Relaxed structures: In0.3125Ga0.6875As/Al0.625Ga0.375As0.75P0.25 on GaAs(001)

Each layer is strained to the substrate's lattice, and an alloy is one quasirandom cell.

A superlattice of the two layers (Al17As43Ga22In9P5), relaxed in r2SCAN:
96
Lattice="7.9917 0 0 0 7.9917 0 0 0 34.4603" pbc="T T T"
In 0.019 4.007 0.775
Ga 3.978 4.018 0.803
In 0.039 7.975 0.784
In 3.959 7.982 0.814
As 5.909 4.082 2.266
As 2.079 3.996 2.368
As 6.004 7.905 2.354
As 1.99 0.011 2.482
Ga 2.014 2.027 3.847
In 5.987 2.021 3.816
Ga 2.009 5.975 3.826
Ga 5.983 5.974 3.78
As 4.02 5.99 5.223
As 7.968 5.975 5.211
As 0.085 2.011 5.334
As 3.917 2.001 5.348
Ga 4.003 4.033 6.679
Ga 7.985 4.03 6.685
Ga 4.001 7.954 6.676
Ga 7.986 7.954 6.681
As 2.002 4.096 8.041
As 5.977 0.002 8.127
As 5.989 3.999 8.107
As 2.011 7.89 8.059
Ga 2.018 5.979 9.535
Ga 5.977 5.981 9.542
In 2.021 2.01 9.555
Ga 5.97 2.017 9.552
As 0.016 5.99 10.888
As 7.894 1.994 11.011
As 3.981 5.911 10.98
As 4.09 2.098 11.106
In 0.016 4.035 12.573
Ga 3.994 4.047 12.569
In 0.009 7.946 12.571
In 3.996 7.96 12.567
As 2.096 4.001 14.136
As 5.904 4.122 14.059
As 2.005 0.006 14.214
As 5.996 7.877 14.166
Ga 2.024 2.012 15.594
In 5.979 2.032 15.571
Ga 2.018 5.988 15.589
Ga 5.974 5.97 15.62
As 0.005 5.977 17
As 3.991 5.997 17.045
As 0.09 2.011 17.074
As 3.915 1.996 17.119
Al 0.027 4.012 18.445
Al 7.969 7.974 18.436
Al 3.972 4.014 18.465
Al 4.022 7.976 18.484
As 6.003 3.996 19.82
As 1.985 7.973 19.846
P 6.009 7.991 19.806
As 1.992 4.013 19.89
Al 6.004 1.954 21.185
Ga 6.003 6.036 21.19
Al 1.99 1.981 21.251
Al 1.99 6.009 21.279
As 4.017 1.975 22.61
As 7.972 1.975 22.641
As 4.021 6.016 22.625
As 7.968 6.016 22.654
Ga 4.009 3.994 23.996
Ga 7.981 3.994 24.028
Al 4.046 0.002 24.05
Al 7.94 0.002 24.086
As 2.013 0 25.41
P 5.976 0 25.421
As 2.014 3.99 25.422
As 5.98 3.993 25.423
Ga 5.949 1.95 26.778
Al 2.041 1.979 26.829
Ga 2.043 6.004 26.823
Ga 5.95 6.039 26.78
P 4.015 1.977 28.154
As 7.971 1.969 28.169
P 4.014 6.009 28.158
As 7.974 6.017 28.175
Al 4.015 3.992 29.433
Al 7.971 3.99 29.524
Al 4.042 7.99 29.497
Al 7.94 0 29.617
As 2.024 3.983 30.85
As 2.04 0.009 30.909
As 5.964 3.987 30.898
P 5.946 7.99 30.934
Al 2.031 2.018 32.304
Al 5.953 1.966 32.292
Al 2.024 5.971 32.259
Ga 5.948 6.014 32.283
As 7.988 1.99 33.622
As 0.01 5.996 33.594
As 3.964 5.912 33.725
As 3.993 2.089 33.758
